Relaxed structures from a DFT study of these cases:
- WCl5 adsorbed on a full inhibitor layer of aniline (bound by aniline + OH* → C6H6N* + H2O; 4.5 per nm²) on amorphous Al2O3 with 7.2 OH per nm²
- the reaction [C6H6N]* + WCl5 → Cl* + [C6H6N]WCl4 at a full inhibitor layer of aniline (bound by aniline + OH* → C6H6N* + H2O; 4.5 per nm²) on amorphous Al2O3 with 7.2 OH per nm²
- the reaction O-H* + WCl5 → O-WCl4* + HCl at a full inhibitor layer of aniline (bound by aniline + OH* → C6H6N* + H2O; 4.5 per nm²) on amorphous Al2O3 with 7.2 OH per nm²
- WCl5 adsorbed on a full inhibitor layer of aniline (bound by aniline + OH* → C6H6N* + H2O; 4.5 per nm²), less one molecule per cell, on amorphous Al2O3 with 7.2 OH per nm²
- the reaction [C6H6N]* + WCl5 → Cl* + [C6H6N]WCl4 at a full inhibitor layer of aniline (bound by aniline + OH* → C6H6N* + H2O; 4.5 per nm²), less one molecule per cell, on amorphous Al2O3 with 7.2 OH per nm²
- the reaction O-H* + WCl5 → O-WCl4* + HCl at a full inhibitor layer of aniline (bound by aniline + OH* → C6H6N* + H2O; 4.5 per nm²), less one molecule per cell, on amorphous Al2O3 with 7.2 OH per nm²

They can include metastable forms and reference structures, such as a clean host or a free molecule. Learned potentials proposed many of the starting structures, and made any amorphous part.

A slab (Al36C24Cl5H34N4O57W, net moment 1 μB), relaxed in r2SCAN+rVV10 with the first 52 atoms held:
161
Lattice="10.3634 0 0 -0.0736 10.699 0 0 0 32.5" pbc="T T F"
H 0.559 4.656 6
H 9.607 0.713 6.199
H 5.632 10.403 6.731
O 0.467 5.129 6.829
O 9.748 10.666 6.761
H 9.216 6.821 7.071
O 5.081 10.394 7.52
H 5.85 3.325 7.611
H 1.074 0.032 7.696
O 8.667 6.339 7.703
O 9.895 2.857 7.856
O 7.309 9.059 7.923
O 7.394 1.112 8.008
O 5.21 2.731 8.013
O 2.407 3.369 8.13
Al 9.449 4.684 8.081
Al 1.776 5.05 8.104
O 2.843 6.349 8.106
Al 8.641 10.293 8.097
O 1.708 0.529 8.281
Al 1.059 2.227 8.485
Al 5.694 1.061 8.626
O 7.882 4.029 8.639
O 9.609 8.793 8.656
Al 8.473 2.212 8.85
Al 5.698 9.097 8.78
Al 8.071 7.672 8.858
O 3.776 9.044 9.201
Al 3.864 3.176 9.336
O 0.419 4.942 9.326
O 9.387 0.712 9.424
Al 3.141 7.388 9.432
O 4.031 1.361 9.509
O 6.329 7.542 9.528
Al 2.936 10.63 9.5
O 5.972 10.427 9.972
Al 6.879 4.149 10.114
O 0.801 2.328 10.245
O 5.134 4.168 10.174
Al 10.305 8.272 10.16
O 1.593 7.613 10.329
O 9.011 7.104 10.36
O 7.605 2.534 10.503
O 2.728 4.054 10.619
Al 0.226 0.58 10.739
O 4.096 6.629 10.674
Al 0.954 4.024 10.781
O 1.936 10.629 10.955
O 7.274 5.504 11.122
Al 5.875 6.843 11.183
O 9.971 9.604 11.252
Al 4.009 4.947 11.604
Al 5.863 10.11 11.637
Al 8.899 5.922 11.708
O 10.064 4.533 11.956
Al 8.001 1.806 12.09
Al 1.996 7.284 12.079
O 9.722 1.309 12.215
O 6.357 8.456 12.214
O 4.372 10.556 12.505
O 6.857 0.545 12.583
O 2.489 5.662 12.563
O 5.244 5.959 12.617
O 0.28 7.416 12.646
Al 2.535 10.403 12.682
O 4.482 3.583 12.781
Al 10.102 9.121 12.898
O 2.728 8.553 13.072
O 7.603 3.112 13.17
O 2.309 1.423 13.335
O 8.621 5.898 13.512
O 0.873 10.235 13.541
Al 0.34 1.206 13.749
Al 6.003 3.383 13.75
Al 3.516 2.543 13.804
Al 9.699 4.316 13.838
Al 7.091 8.536 13.898
O 8.832 8.573 13.934
Al 5.406 0.235 14.016
Al 2.261 5.422 14.296
Al 5.159 6.181 14.317
O 0.227 2.864 14.409
Al 9.948 7.013 14.429
O 5.094 1.92 14.484
O 0.558 5.492 14.523
O 2.614 3.744 14.785
O 6.514 7.164 14.813
O 6.667 10.025 14.824
H 1.669 3.368 14.872
O 6.036 4.732 14.911
O 3.514 6.589 14.851
O 4.019 9.888 14.928
O 9.378 0.841 14.989
Al 2.849 8.347 14.955
Al 7.663 5.622 15.122
O 0.992 7.989 15.157
O 8.647 4.134 15.361
Al 9.282 2.517 15.834
Al 8.012 10.696 15.832
H 6.775 2.075 15.935
O 8.887 6.728 15.93
H 4.198 9.902 15.883
H 1.929 1.54 15.999
H 0.895 8.045 16.118
H 8.629 7.583 16.341
N 7.498 1.694 16.543
N 2.92 8.597 16.838
H 4.112 0.93 16.946
H 3.222 5.916 17.018
N 8.588 9.399 17
C 2.059 1.528 17.076
H 5.96 8.945 17.098
H 2.737 9.557 17.126
H 5.795 3.63 17.211
H 9.567 9.506 17.252
N 10.192 2.465 17.423
C 3.283 1.148 17.614
C 1.005 1.957 17.909
C 7.099 2.052 17.871
C 2.746 6.376 17.873
C 2.543 7.769 17.891
C 6.469 8.793 18.045
C 6.199 3.103 18.071
C 7.858 8.96 18.123
H 9.621 2.787 18.198
H 8.336 0.59 18.848
H 2.585 4.518 18.921
C 3.489 1.087 18.986
C 7.617 1.386 18.981
C 2.415 5.59 18.968
C 1.972 8.324 19.055
H 4.666 8.314 19.091
H 1.82 9.4 19.102
C 5.74 8.425 19.168
C 1.225 1.869 19.302
C 8.497 8.695 19.339
H 4.447 0.783 19.387
C 5.796 3.453 19.353
H 9.577 8.798 19.403
H 5.092 4.266 19.489
C 2.434 1.442 19.824
H 0.424 2.164 19.972
C 1.888 6.158 20.123
Cl 9.032 4.874 20.241
C 1.667 7.533 20.151
C 7.195 1.727 20.261
C 6.377 8.2 20.382
C 6.279 2.756 20.455
C 7.762 8.323 20.454
H 2.557 1.4 20.9
H 1.67 5.543 20.986
H 1.258 7.997 21.043
H 7.584 1.171 21.106
H 5.804 7.922 21.256
H 8.274 8.133 21.391
H 5.942 3.013 21.45
Cl 0.598 3.406 22.435
W 8.935 4.55 22.431
Cl 6.911 5.639 22.643
Cl 8.071 2.831 23.605
Cl 9.92 6.203 23.58

A slab (Al36C24Cl5H34N4O57W, net moment 1 μB), relaxed in r2SCAN+rVV10 with the first 52 atoms held:
161
Lattice="10.3634 0 0 -0.0736 10.699 0 0 0 32.5" pbc="T T F"
H 0.559 4.656 6
H 9.607 0.713 6.199
H 5.632 10.403 6.731
O 0.467 5.129 6.829
O 9.748 10.666 6.761
H 9.216 6.821 7.071
O 5.081 10.394 7.52
H 5.85 3.325 7.611
H 1.074 0.032 7.696
O 8.667 6.339 7.703
O 9.895 2.857 7.856
O 7.309 9.059 7.923
O 7.394 1.112 8.008
O 5.21 2.731 8.013
O 2.407 3.369 8.13
Al 9.449 4.684 8.081
Al 1.776 5.05 8.104
O 2.843 6.349 8.106
Al 8.641 10.293 8.097
O 1.708 0.529 8.281
Al 1.059 2.227 8.485
Al 5.694 1.061 8.626
O 7.882 4.029 8.639
O 9.609 8.793 8.656
Al 8.473 2.212 8.85
Al 5.698 9.097 8.78
Al 8.071 7.672 8.858
O 3.776 9.044 9.201
Al 3.864 3.176 9.336
O 0.419 4.942 9.326
O 9.387 0.712 9.424
Al 3.141 7.388 9.432
O 4.031 1.361 9.509
O 6.329 7.542 9.528
Al 2.936 10.63 9.5
O 5.972 10.427 9.972
Al 6.879 4.149 10.114
O 0.801 2.328 10.245
O 5.134 4.168 10.174
Al 10.305 8.272 10.16
O 1.593 7.613 10.329
O 9.011 7.104 10.36
O 7.605 2.534 10.503
O 2.728 4.054 10.619
Al 0.226 0.58 10.739
O 4.096 6.629 10.674
Al 0.954 4.024 10.781
O 1.936 10.629 10.955
O 7.274 5.504 11.122
Al 5.875 6.843 11.183
O 9.971 9.604 11.252
Al 4.009 4.947 11.604
Al 5.861 10.111 11.64
Al 8.897 5.924 11.709
O 10.064 4.538 11.955
Al 8.003 1.804 12.089
Al 1.998 7.28 12.084
O 9.724 1.307 12.219
O 6.359 8.456 12.214
O 4.371 10.555 12.514
O 6.86 0.542 12.584
O 2.482 5.652 12.562
O 5.253 5.949 12.608
O 0.285 7.424 12.656
Al 2.532 10.396 12.681
O 4.477 3.582 12.78
Al 10.103 9.126 12.897
O 2.733 8.552 13.073
O 7.599 3.107 13.169
O 2.308 1.419 13.339
O 8.627 5.913 13.513
O 0.875 10.235 13.538
Al 6.001 3.388 13.741
Al 0.353 1.211 13.75
Al 3.516 2.539 13.803
Al 9.71 4.334 13.837
Al 7.097 8.536 13.895
O 8.839 8.59 13.947
Al 5.406 0.229 14.026
Al 2.267 5.412 14.305
Al 5.169 6.176 14.306
O 0.228 2.874 14.399
Al 9.964 7.031 14.442
O 5.094 1.918 14.481
O 0.564 5.503 14.529
O 2.616 3.73 14.797
O 3.527 6.575 14.812
O 6.517 7.164 14.809
O 6.678 10.024 14.823
H 1.668 3.361 14.879
O 6.043 4.732 14.907
O 9.406 0.852 15.01
Al 2.876 8.325 14.958
O 4.044 9.867 14.952
Al 7.669 5.634 15.123
O 1.009 8.007 15.181
O 8.65 4.148 15.355
H 6.783 2.04 15.802
Al 9.287 2.538 15.825
Al 8.031 10.69 15.818
O 8.89 6.743 15.935
H 4.29 9.812 15.891
H 1.911 1.549 16.123
H 0.907 7.969 16.148
H 8.646 7.59 16.373
N 7.468 1.702 16.475
N 3.072 8.412 16.844
H 5.345 3.237 16.92
N 8.581 9.431 17.036
H 3.637 5.787 17.051
H 6.021 8.679 17.079
H 3.9 0.585 17.183
C 1.921 1.396 17.198
H 2.827 9.331 17.21
H 9.557 9.55 17.299
N 10.155 2.556 17.432
C 2.781 6.104 17.633
C 6.933 2.033 17.743
C 2.443 7.471 17.668
C 3.038 0.827 17.796
C 5.79 2.848 17.829
C 0.845 1.865 17.978
C 6.462 8.798 18.064
H 9.618 3.006 18.166
C 7.815 9.137 18.185
H 2.315 4.119 18.282
C 2.057 5.17 18.36
C 1.401 7.853 18.536
H 1.17 8.913 18.629
H 8.413 0.951 18.858
C 7.523 1.56 18.915
C 5.217 3.121 19.05
H 4.327 3.733 19.111
H 4.641 8.321 19.073
C 3.107 0.625 19.169
C 1.013 5.561 19.19
C 5.684 8.588 19.197
C 0.708 6.913 19.291
C 0.926 1.643 19.369
Cl 7.68 5.212 19.431
C 8.374 9.206 19.467
H 3.987 0.178 19.615
H 9.419 9.48 19.574
H 0.465 4.829 19.771
C 2.027 1.033 19.947
H 0.109 1.986 19.995
H 10.278 7.236 19.955
C 6.926 1.809 20.143
C 5.775 2.601 20.227
C 6.237 8.703 20.466
C 7.589 9.002 20.591
H 2.046 0.889 21.021
H 7.343 1.356 21.034
H 5.195 2.64 21.138
H 5.63 8.536 21.346
Cl 5.088 5.565 21.458
W 7.191 4.598 21.556
H 8.038 9.087 21.573
Cl 9.311 3.608 21.72
Cl 7.967 6.354 22.72
Cl 6.532 3.23 23.254

A slab (Al36C24Cl5H34N4O57W, net moment 1 μB), relaxed in r2SCAN+rVV10 with the first 52 atoms held:
161
Lattice="10.3634 0 0 -0.0736 10.699 0 0 0 32.5" pbc="T T F"
H 0.559 4.656 6
H 9.607 0.713 6.199
H 5.632 10.403 6.731
O 0.467 5.129 6.829
O 9.748 10.666 6.761
H 9.216 6.821 7.071
O 5.081 10.394 7.52
H 5.85 3.325 7.611
H 1.074 0.032 7.696
O 8.667 6.339 7.703
O 9.895 2.857 7.856
O 7.309 9.059 7.923
O 7.394 1.112 8.008
O 5.21 2.731 8.013
O 2.407 3.369 8.13
Al 9.449 4.684 8.081
Al 1.776 5.05 8.104
O 2.843 6.349 8.106
Al 8.641 10.293 8.097
O 1.708 0.529 8.281
Al 1.059 2.227 8.485
Al 5.694 1.061 8.626
O 7.882 4.029 8.639
O 9.609 8.793 8.656
Al 8.473 2.212 8.85
Al 5.698 9.097 8.78
Al 8.071 7.672 8.858
O 3.776 9.044 9.201
Al 3.864 3.176 9.336
O 0.419 4.942 9.326
O 9.387 0.712 9.424
Al 3.141 7.388 9.432
O 4.031 1.361 9.509
O 6.329 7.542 9.528
Al 2.936 10.63 9.5
O 5.972 10.427 9.972
Al 6.879 4.149 10.114
O 0.801 2.328 10.245
O 5.134 4.168 10.174
Al 10.305 8.272 10.16
O 1.593 7.613 10.329
O 9.011 7.104 10.36
O 7.605 2.534 10.503
O 2.728 4.054 10.619
Al 0.226 0.58 10.739
O 4.096 6.629 10.674
Al 0.954 4.024 10.781
O 1.936 10.629 10.955
O 7.274 5.504 11.122
Al 5.875 6.843 11.183
O 9.971 9.604 11.252
Al 4.009 4.947 11.604
Al 5.903 10.077 11.646
Al 8.892 5.93 11.731
O 10.057 4.541 11.95
Al 8.121 1.866 12.064
Al 2.038 7.31 12.08
O 9.796 1.294 12.22
O 6.421 8.451 12.224
O 7.02 0.544 12.503
O 2.523 5.67 12.581
O 4.514 3.57 12.735
O 5.214 5.999 12.665
O 0.304 7.429 12.689
Al 2.607 10.334 12.667
O 4.54 10.596 12.728
O 2.875 8.61 12.77
Al 10.091 9.118 12.881
O 7.693 3.162 13.153
O 2.365 1.355 13.285
O 8.61 5.903 13.547
O 0.897 10.15 13.614
Al 6.066 3.511 13.681
Al 0.419 1.179 13.756
Al 3.604 2.461 13.766
Al 9.63 4.309 13.845
Al 5.848 0.501 13.878
Al 7.092 8.517 13.941
O 8.846 8.593 13.976
O 0.222 2.858 14.335
Al 2.249 5.279 14.253
O 5.276 2.026 14.438
Al 5.106 6.217 14.388
Al 9.936 7 14.424
O 0.561 5.486 14.521
O 2.612 3.613 14.704
H 1.657 3.234 14.764
H 1.24 8.83 14.829
O 9.348 0.849 14.931
O 6.038 4.767 14.882
O 6.47 7.2 14.882
O 6.708 10.063 14.862
O 3.421 6.373 15.139
O 1.011 8.003 15.309
O 8.671 4.108 15.441
Al 7.617 5.614 15.372
H 3.134 9.907 15.623
Al 9.361 2.482 15.846
Al 8.122 10.636 15.913
H 0.936 0.117 15.953
O 8.948 6.744 15.951
C 3.068 0.13 16.188
C 1.788 0.66 16.337
H 6.907 2.03 16.343
Al 2.249 7.181 16.297
H 8.75 7.611 16.416
H 9.857 9.257 16.541
H 5.147 0.295 16.695
C 4.164 0.739 16.771
N 7.734 1.608 16.772
N 8.92 9.316 16.943
C 1.569 1.846 17.059
H 0.383 5.736 17.073
N 0.316 2.41 17.159
N 1.377 5.868 17.233
C 3.96 1.893 17.53
H 6.123 6.937 17.633
Cl 5.443 8.392 17.607
C 2.697 2.418 17.684
Cl 6.695 5.56 17.655
O 2.671 8.163 17.707
H 0.313 3.118 17.882
H 4.797 2.367 18.035
H 3.906 5.671 17.99
C 7.585 1.784 18.207
H 8.541 3.699 18.203
H 0.067 0.409 18.336
H 2.558 3.293 18.295
C 9.106 9.366 18.375
C 1.798 5.488 18.456
H 6.5 10.615 18.542
C 8.074 2.936 18.813
C 3.187 5.575 18.805
H 7.928 7.619 18.763
C 6.957 0.823 18.993
C 9.895 10.358 18.962
H 10.207 4.984 19.21
C 8.508 8.418 19.2
W 3.504 8.101 19.3
C 0.908 4.957 19.418
Cl 3.611 10.316 19.772
C 3.642 4.906 19.971
H 4.709 4.848 20.145
C 7.935 3.132 20.181
C 10.039 10.43 20.339
C 6.83 1.009 20.363
H 8.304 4.047 20.632
C 1.382 4.406 20.584
C 8.646 8.497 20.582
Cl 5.251 7.488 20.669
H 0.36 0.518 20.767
Cl 1.874 7.823 20.838
C 2.761 4.348 20.861
H 6.352 0.24 20.957
C 7.315 2.164 20.962
H 8.159 7.757 21.207
C 9.398 9.51 21.16
H 0.677 3.986 21.292
H 3.117 3.861 21.759
H 7.214 2.308 22.031
H 9.502 9.57 22.237

A slab (Al36C24Cl4H33N4O57W, net moment 1 μB), relaxed in r2SCAN+rVV10 with the first 52 atoms held:
159
Lattice="10.3634 0 0 -0.0736 10.699 0 0 0 32.5" pbc="T T F"
H 0.559 4.656 6
H 9.607 0.713 6.199
H 5.632 10.403 6.731
O 0.467 5.129 6.829
O 9.748 10.666 6.761
H 9.216 6.821 7.071
O 5.081 10.394 7.52
H 5.85 3.325 7.611
H 1.074 0.032 7.696
O 8.667 6.339 7.703
O 9.895 2.857 7.856
O 7.309 9.059 7.923
O 7.394 1.112 8.008
O 5.21 2.731 8.013
O 2.407 3.369 8.13
Al 9.449 4.684 8.081
Al 1.776 5.05 8.104
O 2.843 6.349 8.106
Al 8.641 10.293 8.097
O 1.708 0.529 8.281
Al 1.059 2.227 8.485
Al 5.694 1.061 8.626
O 7.882 4.029 8.639
O 9.609 8.793 8.656
Al 8.473 2.212 8.85
Al 5.698 9.097 8.78
Al 8.071 7.672 8.858
O 3.776 9.044 9.201
Al 3.864 3.176 9.336
O 0.419 4.942 9.326
O 9.387 0.712 9.424
Al 3.141 7.388 9.432
O 4.031 1.361 9.509
O 6.329 7.542 9.528
Al 2.936 10.63 9.5
O 5.972 10.427 9.972
Al 6.879 4.149 10.114
O 0.801 2.328 10.245
O 5.134 4.168 10.174
Al 10.305 8.272 10.16
O 1.593 7.613 10.329
O 9.011 7.104 10.36
O 7.605 2.534 10.503
O 2.728 4.054 10.619
Al 0.226 0.58 10.739
O 4.096 6.629 10.674
Al 0.954 4.024 10.781
O 1.936 10.629 10.955
O 7.274 5.504 11.122
Al 5.875 6.843 11.183
O 9.971 9.604 11.252
Al 4.009 4.947 11.604
Al 5.883 10.08 11.641
Al 8.893 5.924 11.712
O 10.061 4.541 11.953
Al 8.102 1.861 12.068
Al 2.052 7.317 12.082
O 9.787 1.304 12.217
O 6.413 8.459 12.202
O 7.013 0.528 12.503
O 2.512 5.664 12.566
O 5.216 5.986 12.672
O 0.334 7.449 12.714
Al 2.598 10.348 12.666
O 4.525 10.617 12.718
O 4.476 3.579 12.776
O 2.886 8.626 12.763
Al 10.106 9.13 12.884
O 7.616 3.14 13.142
O 2.345 1.371 13.277
O 8.636 5.925 13.518
O 0.9 10.166 13.623
Al 6.026 3.512 13.718
Al 0.396 1.189 13.762
Al 3.573 2.458 13.804
Al 9.694 4.333 13.843
Al 5.834 0.512 13.869
Al 7.103 8.556 13.906
O 8.856 8.603 13.966
Al 2.262 5.271 14.243
O 0.21 2.861 14.359
Al 5.104 6.224 14.408
O 5.237 2.014 14.477
O 0.578 5.503 14.521
Al 9.985 7.037 14.45
O 2.612 3.617 14.764
O 6.507 7.201 14.791
O 9.29 0.86 14.899
H 1.676 3.233 14.871
O 6.059 4.784 14.92
H 1.323 8.804 14.877
O 6.668 10.062 14.857
Al 7.657 5.673 15.144
O 3.425 6.35 15.1
O 8.654 4.151 15.367
O 1.074 7.99 15.362
H 3.219 10.281 15.616
H 0.963 0.332 15.8
Al 9.267 2.505 15.804
O 8.911 6.745 15.938
Al 8.07 10.667 15.911
H 6.786 2.028 16.147
C 3.042 0.398 16.297
Al 2.333 7.125 16.342
C 1.73 0.859 16.351
H 8.703 7.632 16.368
H 9.849 9.34 16.437
N 7.592 1.658 16.655
N 8.919 9.32 16.859
H 0.327 5.899 17.008
H 5.033 0.565 17.098
C 4.014 0.922 17.134
C 1.34 1.88 17.242
N 0.065 2.386 17.239
N 1.313 5.92 17.252
H 7.125 4.139 17.462
O 3.159 7.946 17.641
Cl 5.685 6.534 17.685
C 7.42 2.088 18.026
H 10.266 2.977 18.047
C 3.624 1.86 18.093
C 2.319 2.308 18.16
C 7.216 3.442 18.286
H 3.609 5.116 18.326
C 9.135 9.247 18.279
H 0.435 10.603 18.277
C 1.516 5.568 18.548
H 7.542 7.853 18.612
H 4.355 2.227 18.807
H 7.614 0.142 18.91
H 2.025 3.004 18.934
C 10.144 9.997 18.886
C 7.484 1.199 19.089
C 2.835 5.346 19.055
H 9.783 5.587 19.053
C 8.318 8.449 19.073
W 4.037 7.601 19.193
Cl 5.128 9.592 19.316
C 0.42 5.373 19.416
C 7.112 3.903 19.589
H 6.954 4.959 19.764
C 2.978 4.78 20.348
C 10.281 10.009 20.265
C 7.366 1.658 20.396
C 8.471 8.451 20.457
C 7.191 3.011 20.654
H 3.966 4.483 20.671
C 0.615 4.917 20.699
Cl 2.464 8.233 20.709
H 0.69 10.623 20.713
Cl 5.355 6.68 20.885
H 7.813 7.837 21.059
C 9.439 9.241 21.061
H 7.409 0.94 21.207
C 1.899 4.601 21.176
H 10.117 4.777 21.342
H 7.102 3.37 21.673
H 9.547 9.248 22.139
H 2.028 4.195 22.17

A slab (Al36C18ClH28N3O57), relaxed in r2SCAN+rVV10 with the first 52 atoms held:
143
Lattice="10.3634 0 0 -0.0736 10.699 0 0 0 32.5" pbc="T T F"
H 0.559 4.656 6
H 9.607 0.713 6.199
H 5.632 10.403 6.731
O 0.467 5.129 6.829
O 9.748 10.666 6.761
H 9.216 6.821 7.071
O 5.081 10.394 7.52
H 5.85 3.325 7.611
H 1.074 0.032 7.696
O 8.667 6.339 7.703
O 9.895 2.857 7.856
O 7.309 9.059 7.923
O 7.394 1.112 8.008
O 5.21 2.731 8.013
O 2.407 3.369 8.13
Al 9.449 4.684 8.081
Al 1.776 5.05 8.104
O 2.843 6.349 8.106
Al 8.641 10.293 8.097
O 1.708 0.529 8.281
Al 1.059 2.227 8.485
Al 5.694 1.061 8.626
O 7.882 4.029 8.639
O 9.609 8.793 8.656
Al 8.473 2.212 8.85
Al 5.698 9.097 8.78
Al 8.071 7.672 8.858
O 3.776 9.044 9.201
Al 3.864 3.176 9.336
O 0.419 4.942 9.326
O 9.387 0.712 9.424
Al 3.141 7.388 9.432
O 4.031 1.361 9.509
O 6.329 7.542 9.528
Al 2.936 10.63 9.5
O 5.972 10.427 9.972
Al 6.879 4.149 10.114
O 0.801 2.328 10.245
O 5.134 4.168 10.174
Al 10.305 8.272 10.16
O 1.593 7.613 10.329
O 9.011 7.104 10.36
O 7.605 2.534 10.503
O 2.728 4.054 10.619
Al 0.226 0.58 10.739
O 4.096 6.629 10.674
Al 0.954 4.024 10.781
O 1.936 10.629 10.955
O 7.274 5.504 11.122
Al 5.875 6.843 11.183
O 9.971 9.604 11.252
Al 4.009 4.947 11.604
Al 5.863 10.099 11.636
Al 8.897 5.928 11.708
O 10.073 4.55 11.956
Al 7.997 1.801 12.09
Al 2.003 7.286 12.086
O 9.719 1.31 12.208
O 6.363 8.453 12.219
O 4.376 10.555 12.504
O 6.863 0.525 12.594
O 2.501 5.662 12.571
O 5.241 5.954 12.616
O 0.29 7.425 12.65
Al 2.538 10.403 12.68
O 4.459 3.584 12.781
Al 10.109 9.128 12.899
O 2.735 8.555 13.085
O 7.572 3.104 13.154
O 2.309 1.422 13.332
O 8.637 5.916 13.511
O 0.874 10.248 13.535
Al 0.348 1.223 13.736
Al 5.984 3.388 13.733
Al 3.513 2.533 13.81
Al 9.739 4.355 13.835
Al 7.104 8.535 13.91
O 8.843 8.583 13.942
Al 5.436 0.237 14.006
Al 2.293 5.403 14.303
Al 5.155 6.181 14.319
O 0.236 2.887 14.369
Al 9.963 7.041 14.437
O 5.095 1.915 14.471
O 0.595 5.523 14.532
O 2.625 3.722 14.82
O 6.52 7.149 14.786
H 1.677 3.351 14.903
O 6.028 4.724 14.902
O 3.514 6.589 14.878
O 4.057 9.88 14.933
O 6.687 10.021 14.856
O 9.373 0.875 14.969
Al 2.85 8.355 14.977
Al 7.65 5.611 15.104
O 0.984 8.048 15.157
O 8.656 4.135 15.33
Al 8.099 0.033 15.845
H 6.856 2.127 15.811
Al 9.271 2.536 15.797
O 8.886 6.701 15.874
H 4.317 9.884 15.864
H 0.798 8.384 16.045
N 7.516 1.753 16.49
H 1.768 6.146 16.799
H 9.117 6.722 16.814
H 5.265 3.107 16.899
N 2.927 8.606 16.855
H 6.165 8.831 17.236
H 3.135 9.524 17.232
N 8.682 9.705 17.186
Cl 0.247 2.474 17.488
H 9.617 9.965 17.482
C 6.921 2.04 17.762
C 5.726 2.762 17.819
C 2.101 6.482 17.773
C 6.866 8.212 17.788
C 2.683 7.753 17.926
C 8.208 8.612 17.886
H 5.395 6.718 18.213
C 6.437 7.006 18.323
C 9.075 7.804 18.648
H 1.43 4.682 18.7
H 10.113 8.103 18.776
H 8.442 1.058 18.916
C 7.516 1.615 18.95
C 1.889 5.65 18.865
C 5.134 3.056 19.04
C 7.321 6.174 19.01
H 4.212 3.628 19.061
C 8.635 6.601 19.191
C 3.014 8.15 19.236
H 6.986 5.229 19.417
H 3.471 9.124 19.387
H 9.339 5.988 19.742
C 2.236 6.055 20.148
C 6.917 1.914 20.167
C 5.728 2.632 20.223
C 2.795 7.319 20.321
H 2.069 5.403 20.997
H 7.391 1.578 21.082
H 5.271 2.863 21.177
H 3.072 7.66 21.312
